Relaxed structures from a DFT study of the reaction GeH4(g) + H* → GeH3* + H2(g) (exchange with a surface group; the molecule's Ge atom gives one of its own H atoms to the leaving group, and takes the surface's) at a surface Si atom that is rebonded to a step on H-covered Si(001)-2×1 with rebonded SB steps

They can include metastable forms and reference structures, such as a clean host or a free molecule. Learned potentials proposed many of the starting structures, and made any amorphous part.

A slab (H92Si204), relaxed in r2SCAN+rVV10 with the first 128 atoms held:
296
Lattice="15.3748 0 0 0 30.7495 0 0 0 30" pbc="T T F"
H 1.922 0.789 6
H 5.766 0.789 6
H 9.609 0.789 6
H 13.453 0.789 6
H 1.922 3.055 6
H 5.766 3.055 6
H 9.609 3.055 6
H 13.453 3.055 6
H 1.922 4.633 6
H 5.766 4.633 6
H 9.609 4.633 6
H 13.453 4.633 6
H 1.922 6.899 6
H 5.766 6.899 6
H 9.609 6.899 6
H 13.453 6.899 6
H 1.922 8.476 6
H 5.766 8.476 6
H 9.609 8.476 6
H 13.453 8.476 6
H 1.922 10.742 6
H 5.766 10.742 6
H 9.609 10.742 6
H 13.453 10.742 6
H 1.922 12.32 6
H 5.766 12.32 6
H 9.609 12.32 6
H 13.453 12.32 6
H 1.922 14.586 6
H 5.766 14.586 6
H 9.609 14.586 6
H 13.453 14.586 6
H 1.922 16.164 6
H 5.766 16.164 6
H 9.609 16.164 6
H 13.453 16.164 6
H 1.922 18.43 6
H 5.766 18.43 6
H 9.609 18.43 6
H 13.453 18.43 6
H 1.922 20.007 6
H 5.766 20.007 6
H 9.609 20.007 6
H 13.453 20.007 6
H 1.922 22.273 6
H 5.766 22.273 6
H 9.609 22.273 6
H 13.453 22.273 6
H 1.922 23.851 6
H 5.766 23.851 6
H 9.609 23.851 6
H 13.453 23.851 6
H 1.922 26.117 6
H 5.766 26.117 6
H 9.609 26.117 6
H 13.453 26.117 6
H 1.922 27.695 6
H 5.766 27.695 6
H 9.609 27.695 6
H 13.453 27.695 6
H 1.922 29.961 6
H 5.766 29.961 6
H 9.609 29.961 6
H 13.453 29.961 6
Si 1.922 1.922 6.968
Si 5.766 1.922 6.968
Si 9.609 1.922 6.968
Si 13.453 1.922 6.968
Si 1.922 5.766 6.968
Si 5.766 5.766 6.968
Si 9.609 5.766 6.968
Si 13.453 5.766 6.968
Si 1.922 9.609 6.968
Si 5.766 9.609 6.968
Si 9.609 9.609 6.968
Si 13.453 9.609 6.968
Si 1.922 13.453 6.968
Si 5.766 13.453 6.968
Si 9.609 13.453 6.968
Si 13.453 13.453 6.968
Si 1.922 17.297 6.968
Si 5.766 17.297 6.968
Si 9.609 17.297 6.968
Si 13.453 17.297 6.968
Si 1.922 21.14 6.968
Si 5.766 21.14 6.968
Si 9.609 21.14 6.968
Si 13.453 21.14 6.968
Si 1.922 24.984 6.968
Si 5.766 24.984 6.968
Si 9.609 24.984 6.968
Si 13.453 24.984 6.968
Si 1.922 28.828 6.968
Si 5.766 28.828 6.968
Si 9.609 28.828 6.968
Si 13.453 28.828 6.968
Si 0 1.922 8.327
Si 3.844 1.922 8.327
Si 7.687 1.922 8.327
Si 11.531 1.922 8.327
Si 0 5.766 8.327
Si 3.844 5.766 8.327
Si 7.687 5.766 8.327
Si 11.531 5.766 8.327
Si 0 9.609 8.327
Si 3.844 9.609 8.327
Si 7.687 9.609 8.327
Si 11.531 9.609 8.327
Si 0 13.453 8.327
Si 3.844 13.453 8.327
Si 7.687 13.453 8.327
Si 11.531 13.453 8.327
Si 0 17.297 8.327
Si 3.844 17.297 8.327
Si 7.687 17.297 8.327
Si 11.531 17.297 8.327
Si 0 21.14 8.327
Si 3.844 21.14 8.327
Si 7.687 21.14 8.327
Si 11.531 21.14 8.327
Si 0 24.984 8.327
Si 3.844 24.984 8.327
Si 7.687 24.984 8.327
Si 11.531 24.984 8.327
Si 0 28.828 8.327
Si 3.844 28.828 8.327
Si 7.687 28.828 8.327
Si 11.531 28.828 8.327
Si 0 3.844 9.63
Si 3.843 3.844 9.63
Si 7.688 3.844 9.63
Si 11.531 3.844 9.63
Si 3.863 11.526 9.616
Si 7.668 11.526 9.616
Si 11.551 11.526 9.616
Si 15.355 11.526 9.616
Si 3.863 26.911 9.616
Si 7.668 26.911 9.616
Si 11.551 26.911 9.616
Si 15.355 26.911 9.616
Si 3.869 15.38 9.669
Si 7.662 15.38 9.669
Si 11.556 15.38 9.669
Si 15.35 15.38 9.669
Si 3.877 19.218 9.711
Si 7.654 19.218 9.711
Si 11.564 19.218 9.711
Si 15.342 19.218 9.711
Si 3.869 23.056 9.669
Si 7.662 23.057 9.669
Si 11.556 23.056 9.669
Si 15.35 23.056 9.669
Si 3.846 7.718 9.794
Si 7.685 7.718 9.794
Si 11.533 7.718 9.794
Si 15.373 7.718 9.794
Si 3.846 30.719 9.794
Si 7.685 30.719 9.794
Si 11.533 30.719 9.794
Si 15.373 30.719 9.795
Si 1.922 3.844 10.944
Si 5.766 3.844 10.944
Si 9.609 3.844 10.944
Si 13.453 3.844 10.944
Si 1.922 11.497 10.869
Si 9.609 11.497 10.869
Si 1.922 26.94 10.869
Si 9.609 26.94 10.869
Si 5.766 11.58 10.958
Si 13.453 11.58 10.958
Si 1.922 15.381 10.953
Si 9.609 15.381 10.953
Si 1.922 19.218 11.006
Si 9.609 19.218 11.006
Si 1.922 23.056 10.953
Si 9.609 23.056 10.953
Si 5.766 26.857 10.958
Si 13.453 26.857 10.958
Si 5.766 15.428 11.073
Si 13.453 15.428 11.073
Si 5.765 23.009 11.073
Si 13.453 23.009 11.073
Si 1.922 7.758 11.234
Si 5.766 7.778 11.245
Si 9.609 7.758 11.234
Si 13.453 7.778 11.245
Si 5.765 19.218 11.174
Si 13.453 19.218 11.174
Si 1.922 30.679 11.234
Si 5.766 30.659 11.245
Si 9.609 30.679 11.234
Si 13.453 30.659 11.245
Si 1.922 13.394 12.161
Si 9.609 13.394 12.161
Si 1.922 25.043 12.161
Si 9.609 25.043 12.161
Si 5.765 13.47 12.338
Si 13.453 13.47 12.338
Si 1.922 17.269 12.304
Si 9.609 17.269 12.304
Si 1.922 21.168 12.304
Si 9.609 21.168 12.304
Si 5.766 24.966 12.338
Si 13.453 24.966 12.338
Si 1.922 2.01 12.428
Si 5.766 2.003 12.426
Si 9.609 2.01 12.428
Si 13.453 2.003 12.426
Si 1.922 5.678 12.428
Si 5.766 5.684 12.426
Si 9.609 5.678 12.428
Si 13.453 5.684 12.426
Si 1.922 9.849 12.525
Si 9.609 9.849 12.525
Si 1.922 28.588 12.525
Si 9.609 28.588 12.525
Si 5.766 9.879 12.559
Si 13.453 9.879 12.559
Si 5.765 17.272 12.556
Si 13.453 17.272 12.556
Si 5.766 21.164 12.556
Si 13.453 21.164 12.556
Si 5.766 28.558 12.559
Si 13.453 28.557 12.559
Si -0.002 2.638 13.641
Si 3.845 2.638 13.641
Si 7.686 2.638 13.641
Si 11.533 2.638 13.641
Si 3.845 5.049 13.641
Si 7.686 5.049 13.641
Si 11.533 5.049 13.641
Si 15.373 5.049 13.641
Si 0.062 13.134 13.567
Si 3.781 13.134 13.567
Si 7.75 13.134 13.567
Si 11.469 13.134 13.567
Si 0.062 25.303 13.567
Si 3.781 25.303 13.567
Si 7.75 25.303 13.567
Si 11.469 25.303 13.567
Si 0.024 10.635 13.736
Si 3.82 10.635 13.736
Si 7.711 10.635 13.736
Si 11.507 10.635 13.736
Si 0.024 27.802 13.736
Si 3.82 27.802 13.736
Si 7.711 27.802 13.736
Si 11.507 27.802 13.736
Si 0.116 17.181 13.804
Si 3.728 17.181 13.803
Si 7.803 17.181 13.803
Si 11.415 17.18 13.803
Si 0.116 21.256 13.804
Si 3.728 21.256 13.804
Si 7.803 21.256 13.803
Si 11.415 21.256 13.803
Si 0.712 15.067 14.9
Si 3.132 15.067 14.9
Si 8.399 15.067 14.9
Si 10.82 15.067 14.9
Si 0.712 23.37 14.9
Si 3.132 23.37 14.9
Si 8.399 23.369 14.9
Si 10.819 23.369 14.9
H -0.001 2.112 15.039
H 3.845 2.112 15.039
H 7.687 2.112 15.039
H 11.532 2.112 15.039
H -0.001 5.575 15.039
H 3.844 5.575 15.039
H 7.687 5.575 15.039
H 11.532 5.575 15.039
Si 0.715 19.218 14.98
Si 3.129 19.218 14.98
Si 8.402 19.218 14.98
Si 10.817 19.218 14.98
H 0.04 10.144 15.146
H 3.804 10.144 15.146
H 7.727 10.144 15.146
H 11.491 10.143 15.146
H 0.039 28.293 15.146
H 3.804 28.293 15.146
H 7.727 28.293 15.146
H 11.492 28.293 15.146
H 0.227 15.068 16.313
H 3.617 15.068 16.313
H 7.914 15.068 16.313
H 11.304 15.068 16.313
H 0.227 23.369 16.313
H 3.617 23.369 16.313
H 7.914 23.369 16.313
H 11.304 23.369 16.313
H 0.221 19.218 16.39
H 3.623 19.218 16.39
H 7.908 19.218 16.39
H 11.31 19.218 16.39

A slab (GeH96Si204), relaxed in r2SCAN+rVV10 with the first 128 atoms held:
301
Lattice="15.3748 0 0 0 30.7495 0 0 0 30" pbc="T T F"
H 1.922 0.789 6
H 5.766 0.789 6
H 9.609 0.789 6
H 13.453 0.789 6
H 1.922 3.055 6
H 5.766 3.055 6
H 9.609 3.055 6
H 13.453 3.055 6
H 1.922 4.633 6
H 5.766 4.633 6
H 9.609 4.633 6
H 13.453 4.633 6
H 1.922 6.899 6
H 5.766 6.899 6
H 9.609 6.899 6
H 13.453 6.899 6
H 1.922 8.476 6
H 5.766 8.476 6
H 9.609 8.476 6
H 13.453 8.476 6
H 1.922 10.742 6
H 5.766 10.742 6
H 9.609 10.742 6
H 13.453 10.742 6
H 1.922 12.32 6
H 5.766 12.32 6
H 9.609 12.32 6
H 13.453 12.32 6
H 1.922 14.586 6
H 5.766 14.586 6
H 9.609 14.586 6
H 13.453 14.586 6
H 1.922 16.164 6
H 5.766 16.164 6
H 9.609 16.164 6
H 13.453 16.164 6
H 1.922 18.43 6
H 5.766 18.43 6
H 9.609 18.43 6
H 13.453 18.43 6
H 1.922 20.007 6
H 5.766 20.007 6
H 9.609 20.007 6
H 13.453 20.007 6
H 1.922 22.273 6
H 5.766 22.273 6
H 9.609 22.273 6
H 13.453 22.273 6
H 1.922 23.851 6
H 5.766 23.851 6
H 9.609 23.851 6
H 13.453 23.851 6
H 1.922 26.117 6
H 5.766 26.117 6
H 9.609 26.117 6
H 13.453 26.117 6
H 1.922 27.695 6
H 5.766 27.695 6
H 9.609 27.695 6
H 13.453 27.695 6
H 1.922 29.961 6
H 5.766 29.961 6
H 9.609 29.961 6
H 13.453 29.961 6
Si 1.922 1.922 6.968
Si 5.766 1.922 6.968
Si 9.609 1.922 6.968
Si 13.453 1.922 6.968
Si 1.922 5.766 6.968
Si 5.766 5.766 6.968
Si 9.609 5.766 6.968
Si 13.453 5.766 6.968
Si 1.922 9.609 6.968
Si 5.766 9.609 6.968
Si 9.609 9.609 6.968
Si 13.453 9.609 6.968
Si 1.922 13.453 6.968
Si 5.766 13.453 6.968
Si 9.609 13.453 6.968
Si 13.453 13.453 6.968
Si 1.922 17.297 6.968
Si 5.766 17.297 6.968
Si 9.609 17.297 6.968
Si 13.453 17.297 6.968
Si 1.922 21.14 6.968
Si 5.766 21.14 6.968
Si 9.609 21.14 6.968
Si 13.453 21.14 6.968
Si 1.922 24.984 6.968
Si 5.766 24.984 6.968
Si 9.609 24.984 6.968
Si 13.453 24.984 6.968
Si 1.922 28.828 6.968
Si 5.766 28.828 6.968
Si 9.609 28.828 6.968
Si 13.453 28.828 6.968
Si 0 1.922 8.327
Si 3.844 1.922 8.327
Si 7.687 1.922 8.327
Si 11.531 1.922 8.327
Si 0 5.766 8.327
Si 3.844 5.766 8.327
Si 7.687 5.766 8.327
Si 11.531 5.766 8.327
Si 0 9.609 8.327
Si 3.844 9.609 8.327
Si 7.687 9.609 8.327
Si 11.531 9.609 8.327
Si 0 13.453 8.327
Si 3.844 13.453 8.327
Si 7.687 13.453 8.327
Si 11.531 13.453 8.327
Si 0 17.297 8.327
Si 3.844 17.297 8.327
Si 7.687 17.297 8.327
Si 11.531 17.297 8.327
Si 0 21.14 8.327
Si 3.844 21.14 8.327
Si 7.687 21.14 8.327
Si 11.531 21.14 8.327
Si 0 24.984 8.327
Si 3.844 24.984 8.327
Si 7.687 24.984 8.327
Si 11.531 24.984 8.327
Si 0 28.828 8.327
Si 3.844 28.828 8.327
Si 7.687 28.828 8.327
Si 11.531 28.828 8.327
Si 0 3.844 9.63
Si 3.843 3.844 9.63
Si 7.688 3.844 9.63
Si 11.531 3.844 9.63
Si 3.863 11.526 9.616
Si 7.668 11.526 9.616
Si 11.551 11.526 9.616
Si 15.355 11.526 9.615
Si 3.863 26.91 9.615
Si 7.668 26.911 9.615
Si 11.551 26.911 9.616
Si 15.355 26.911 9.615
Si 3.869 15.38 9.669
Si 7.662 15.38 9.669
Si 11.556 15.38 9.669
Si 15.349 15.381 9.668
Si 3.877 19.218 9.711
Si 7.655 19.218 9.71
Si 11.564 19.218 9.711
Si 15.341 19.218 9.71
Si 3.869 23.056 9.669
Si 7.662 23.057 9.669
Si 11.556 23.056 9.669
Si 15.35 23.056 9.669
Si 3.846 7.718 9.795
Si 7.686 7.718 9.794
Si 11.533 7.718 9.794
Si 15.373 7.718 9.794
Si 3.846 30.719 9.794
Si 7.686 30.719 9.794
Si 11.533 30.719 9.794
Si 15.373 30.719 9.794
Si 1.922 3.844 10.944
Si 5.766 3.844 10.944
Si 9.609 3.844 10.944
Si 13.453 3.844 10.944
Si 1.921 11.497 10.868
Si 9.61 11.497 10.869
Si 1.922 26.94 10.869
Si 9.609 26.94 10.869
Si 5.766 11.58 10.958
Si 13.453 11.58 10.958
Si 1.921 15.382 10.951
Si 9.609 15.381 10.952
Si 1.921 19.219 11.005
Si 9.609 19.218 11.006
Si 1.922 23.056 10.953
Si 9.609 23.056 10.953
Si 5.766 26.857 10.958
Si 13.453 26.857 10.958
Si 5.766 15.427 11.074
Si 13.453 15.428 11.073
Si 5.766 23.009 11.073
Si 13.453 23.009 11.073
Si 1.922 7.757 11.233
Si 5.766 7.778 11.245
Si 9.609 7.758 11.234
Si 13.453 7.778 11.245
Si 5.766 19.219 11.174
Si 13.453 19.218 11.174
Si 1.922 30.679 11.234
Si 5.766 30.659 11.245
Si 9.609 30.679 11.234
Si 13.453 30.659 11.245
Si 1.92 13.395 12.158
Si 9.609 13.394 12.16
Si 1.922 25.043 12.161
Si 9.609 25.043 12.161
Si 5.766 13.47 12.34
Si 13.453 13.47 12.339
Si 1.921 17.269 12.302
Si 9.609 17.269 12.304
Si 1.922 21.168 12.304
Si 9.609 21.168 12.304
Si 5.766 24.966 12.338
Si 13.453 24.966 12.338
Si 1.922 2.01 12.428
Si 5.766 2.003 12.426
Si 9.609 2.01 12.428
Si 13.453 2.003 12.426
Si 1.922 5.678 12.428
Si 5.766 5.684 12.426
Si 9.609 5.678 12.428
Si 13.453 5.684 12.426
Si 1.921 9.848 12.524
Si 9.609 9.848 12.526
Si 1.922 28.588 12.525
Si 9.609 28.588 12.525
Si 5.766 9.88 12.56
Si 13.453 9.88 12.56
Si 5.766 17.272 12.555
Si 13.453 17.272 12.556
Si 5.766 21.164 12.556
Si 13.453 21.164 12.556
Si 5.766 28.558 12.559
Si 13.453 28.557 12.559
Si -0.001 2.638 13.641
Si 3.845 2.638 13.641
Si 7.686 2.638 13.641
Si 11.533 2.638 13.641
Si 3.845 5.049 13.641
Si 7.686 5.049 13.641
Si 11.533 5.049 13.641
Si 15.373 5.049 13.641
Si 0.063 13.134 13.567
Si 3.778 13.134 13.564
Si 7.751 13.133 13.567
Si 11.468 13.134 13.567
Si 0.063 25.303 13.567
Si 3.781 25.303 13.567
Si 7.75 25.303 13.567
Si 11.469 25.303 13.567
Si 0.024 10.635 13.736
Si 3.819 10.637 13.732
Si 7.712 10.636 13.738
Si 11.507 10.635 13.736
Si 0.024 27.802 13.736
Si 3.82 27.802 13.736
Si 7.711 27.802 13.736
Si 11.507 27.802 13.736
Si 0.116 17.18 13.804
Si 3.728 17.182 13.801
Si 7.803 17.18 13.805
Si 11.415 17.18 13.804
Si 0.116 21.256 13.804
Si 3.728 21.256 13.803
Si 7.803 21.256 13.804
Si 11.415 21.256 13.804
Si 0.714 15.067 14.902
Si 3.135 15.069 14.895
Si 8.398 15.065 14.901
Si 10.819 15.067 14.901
Si 0.712 23.37 14.9
Si 3.132 23.37 14.9
Si 8.399 23.37 14.9
Si 10.819 23.369 14.9
H -0.001 2.112 15.039
H 3.845 2.112 15.039
H 7.687 2.112 15.039
H 11.532 2.112 15.039
H -0.001 5.575 15.039
H 3.844 5.575 15.039
H 7.687 5.576 15.039
H 11.532 5.575 15.039
Si 0.715 19.218 14.98
Si 3.13 19.218 14.979
Si 8.402 19.218 14.98
Si 10.816 19.218 14.98
H 0.041 10.144 15.146
H 3.806 10.147 15.143
H 7.728 10.148 15.149
H 11.491 10.144 15.146
H 0.039 28.293 15.146
H 3.804 28.293 15.145
H 7.727 28.293 15.146
H 11.492 28.293 15.146
H 5.849 12.544 15.955
H 0.231 15.067 16.315
H 3.629 15.072 16.306
H 7.91 15.062 16.313
H 11.304 15.067 16.314
H 0.227 23.369 16.313
H 3.617 23.369 16.313
H 7.914 23.369 16.313
H 11.304 23.369 16.313
H 0.222 19.218 16.39
H 3.624 19.217 16.389
H 7.908 19.219 16.39
H 11.31 19.218 16.39
H 3.704 12.27 17.171
Ge 5.216 12.317 17.326
H 5.717 10.997 17.893
H 5.605 13.46 18.25

A slab (GeH96Si204), relaxed in r2SCAN+rVV10 with the first 128 atoms held:
301
Lattice="15.3748 0 0 0 30.7495 0 0 0 30" pbc="T T F"
H 1.922 0.789 6
H 5.766 0.789 6
H 9.609 0.789 6
H 13.453 0.789 6
H 1.922 3.055 6
H 5.766 3.055 6
H 9.609 3.055 6
H 13.453 3.055 6
H 1.922 4.633 6
H 5.766 4.633 6
H 9.609 4.633 6
H 13.453 4.633 6
H 1.922 6.899 6
H 5.766 6.899 6
H 9.609 6.899 6
H 13.453 6.899 6
H 1.922 8.476 6
H 5.766 8.476 6
H 9.609 8.476 6
H 13.453 8.476 6
H 1.922 10.742 6
H 5.766 10.742 6
H 9.609 10.742 6
H 13.453 10.742 6
H 1.922 12.32 6
H 5.766 12.32 6
H 9.609 12.32 6
H 13.453 12.32 6
H 1.922 14.586 6
H 5.766 14.586 6
H 9.609 14.586 6
H 13.453 14.586 6
H 1.922 16.164 6
H 5.766 16.164 6
H 9.609 16.164 6
H 13.453 16.164 6
H 1.922 18.43 6
H 5.766 18.43 6
H 9.609 18.43 6
H 13.453 18.43 6
H 1.922 20.007 6
H 5.766 20.007 6
H 9.609 20.007 6
H 13.453 20.007 6
H 1.922 22.273 6
H 5.766 22.273 6
H 9.609 22.273 6
H 13.453 22.273 6
H 1.922 23.851 6
H 5.766 23.851 6
H 9.609 23.851 6
H 13.453 23.851 6
H 1.922 26.117 6
H 5.766 26.117 6
H 9.609 26.117 6
H 13.453 26.117 6
H 1.922 27.695 6
H 5.766 27.695 6
H 9.609 27.695 6
H 13.453 27.695 6
H 1.922 29.961 6
H 5.766 29.961 6
H 9.609 29.961 6
H 13.453 29.961 6
Si 1.922 1.922 6.968
Si 5.766 1.922 6.968
Si 9.609 1.922 6.968
Si 13.453 1.922 6.968
Si 1.922 5.766 6.968
Si 5.766 5.766 6.968
Si 9.609 5.766 6.968
Si 13.453 5.766 6.968
Si 1.922 9.609 6.968
Si 5.766 9.609 6.968
Si 9.609 9.609 6.968
Si 13.453 9.609 6.968
Si 1.922 13.453 6.968
Si 5.766 13.453 6.968
Si 9.609 13.453 6.968
Si 13.453 13.453 6.968
Si 1.922 17.297 6.968
Si 5.766 17.297 6.968
Si 9.609 17.297 6.968
Si 13.453 17.297 6.968
Si 1.922 21.14 6.968
Si 5.766 21.14 6.968
Si 9.609 21.14 6.968
Si 13.453 21.14 6.968
Si 1.922 24.984 6.968
Si 5.766 24.984 6.968
Si 9.609 24.984 6.968
Si 13.453 24.984 6.968
Si 1.922 28.828 6.968
Si 5.766 28.828 6.968
Si 9.609 28.828 6.968
Si 13.453 28.828 6.968
Si 0 1.922 8.327
Si 3.844 1.922 8.327
Si 7.687 1.922 8.327
Si 11.531 1.922 8.327
Si 0 5.766 8.327
Si 3.844 5.766 8.327
Si 7.687 5.766 8.327
Si 11.531 5.766 8.327
Si 0 9.609 8.327
Si 3.844 9.609 8.327
Si 7.687 9.609 8.327
Si 11.531 9.609 8.327
Si 0 13.453 8.327
Si 3.844 13.453 8.327
Si 7.687 13.453 8.327
Si 11.531 13.453 8.327
Si 0 17.297 8.327
Si 3.844 17.297 8.327
Si 7.687 17.297 8.327
Si 11.531 17.297 8.327
Si 0 21.14 8.327
Si 3.844 21.14 8.327
Si 7.687 21.14 8.327
Si 11.531 21.14 8.327
Si 0 24.984 8.327
Si 3.844 24.984 8.327
Si 7.687 24.984 8.327
Si 11.531 24.984 8.327
Si 0 28.828 8.327
Si 3.844 28.828 8.327
Si 7.687 28.828 8.327
Si 11.531 28.828 8.327
Si 0 3.844 9.63
Si 3.843 3.844 9.63
Si 7.688 3.844 9.63
Si 11.531 3.844 9.63
Si 3.863 11.527 9.615
Si 7.669 11.527 9.616
Si 11.55 11.527 9.616
Si 15.355 11.527 9.616
Si 3.863 26.91 9.615
Si 7.668 26.911 9.615
Si 11.551 26.911 9.616
Si 15.355 26.911 9.615
Si 3.869 15.38 9.669
Si 7.663 15.38 9.669
Si 11.556 15.38 9.669
Si 15.35 15.38 9.669
Si 3.876 19.218 9.71
Si 7.654 19.219 9.71
Si 11.565 19.219 9.71
Si 15.342 19.218 9.71
Si 3.869 23.056 9.669
Si 7.662 23.057 9.669
Si 11.556 23.056 9.669
Si 15.35 23.056 9.669
Si 3.845 7.717 9.793
Si 7.686 7.718 9.794
Si 11.533 7.718 9.794
Si 15.373 7.718 9.794
Si 3.846 30.719 9.794
Si 7.686 30.719 9.794
Si 11.533 30.719 9.794
Si 15.373 30.719 9.794
Si 1.922 3.844 10.944
Si 5.765 3.844 10.944
Si 9.609 3.843 10.944
Si 13.453 3.844 10.944
Si 1.922 11.497 10.869
Si 9.609 11.497 10.873
Si 1.922 26.94 10.869
Si 9.609 26.94 10.869
Si 5.765 11.582 10.956
Si 13.453 11.581 10.957
Si 1.922 15.381 10.953
Si 9.609 15.379 10.954
Si 1.922 19.218 11.006
Si 9.609 19.22 11.004
Si 1.922 23.056 10.953
Si 9.609 23.056 10.953
Si 5.766 26.857 10.958
Si 13.453 26.857 10.958
Si 5.766 15.427 11.074
Si 13.453 15.427 11.074
Si 5.765 23.009 11.073
Si 13.453 23.009 11.073
Si 1.922 7.758 11.234
Si 5.765 7.777 11.242
Si 9.609 7.757 11.234
Si 13.453 7.777 11.244
Si 5.765 19.219 11.173
Si 13.453 19.219 11.174
Si 1.922 30.679 11.234
Si 5.766 30.659 11.245
Si 9.609 30.679 11.234
Si 13.453 30.659 11.245
Si 1.922 13.394 12.161
Si 9.609 13.393 12.168
Si 1.922 25.043 12.161
Si 9.609 25.043 12.161
Si 5.767 13.469 12.341
Si 13.451 13.47 12.341
Si 1.922 17.269 12.304
Si 9.61 17.271 12.3
Si 1.922 21.168 12.304
Si 9.609 21.168 12.303
Si 5.766 24.966 12.338
Si 13.453 24.966 12.338
Si 1.922 2.01 12.428
Si 5.766 2.003 12.426
Si 9.609 2.01 12.429
Si 13.453 2.003 12.426
Si 1.922 5.678 12.428
Si 5.765 5.684 12.426
Si 9.609 5.677 12.428
Si 13.453 5.684 12.426
Si 1.922 9.849 12.525
Si 9.609 9.846 12.528
Si 1.922 28.588 12.525
Si 9.609 28.588 12.525
Si 5.763 9.878 12.552
Si 13.454 9.879 12.556
Si 5.766 17.273 12.555
Si 13.453 17.273 12.555
Si 5.766 21.164 12.556
Si 13.453 21.164 12.556
Si 5.766 28.558 12.559
Si 13.453 28.558 12.559
Si -0.002 2.638 13.641
Si 3.845 2.638 13.641
Si 7.686 2.639 13.641
Si 11.533 2.638 13.641
Si 3.845 5.049 13.641
Si 7.686 5.05 13.641
Si 11.533 5.049 13.641
Si 15.373 5.049 13.641
Si 0.062 13.133 13.567
Si 3.781 13.133 13.567
Si 7.749 13.131 13.576
Si 11.468 13.132 13.575
Si 0.063 25.303 13.567
Si 3.781 25.303 13.567
Si 7.75 25.303 13.567
Si 11.469 25.303 13.567
Si 0.023 10.634 13.735
Si 3.821 10.634 13.735
Si 7.706 10.627 13.733
Si 11.51 10.631 13.737
Si 0.024 27.802 13.736
Si 3.82 27.802 13.736
Si 7.711 27.802 13.736
Si 11.507 27.802 13.736
Si 0.116 17.18 13.804
Si 3.729 17.18 13.804
Si 7.804 17.183 13.799
Si 11.415 17.182 13.8
Si 0.116 21.256 13.804
Si 3.728 21.256 13.803
Si 7.803 21.256 13.803
Si 11.415 21.256 13.803
Si 0.712 15.067 14.901
Si 3.133 15.067 14.901
Si 8.398 15.074 14.902
Si 10.82 15.072 14.903
Si 0.712 23.37 14.9
Si 3.132 23.37 14.9
Si 8.399 23.37 14.9
Si 10.819 23.369 14.9
H -0.001 2.112 15.039
H 3.845 2.112 15.039
H 7.687 2.112 15.039
H 11.532 2.112 15.039
H -0.001 5.576 15.039
H 3.844 5.576 15.039
H 7.686 5.576 15.039
H 11.532 5.575 15.039
Si 0.715 19.218 14.98
Si 3.129 19.218 14.98
Si 8.402 19.219 14.979
Si 10.817 19.218 14.979
H 0.037 10.142 15.145
H 3.808 10.141 15.144
H 7.704 10.119 15.135
H 11.509 10.13 15.143
H 0.039 28.293 15.146
H 3.804 28.293 15.145
H 7.727 28.293 15.146
H 11.492 28.293 15.146
H 0.227 15.068 16.314
H 3.618 15.067 16.314
H 7.905 15.091 16.312
H 11.314 15.088 16.313
H 0.227 23.369 16.313
H 3.617 23.369 16.313
H 7.914 23.369 16.313
H 11.304 23.369 16.313
H 0.221 19.218 16.39
H 3.623 19.218 16.39
H 7.908 19.217 16.388
H 11.311 19.217 16.389
H 9.677 10.89 16.877
H 7.632 12.279 17.097
H 9.858 13.255 17.601
Ge 9.009 11.995 17.679
H 8.871 11.563 19.13
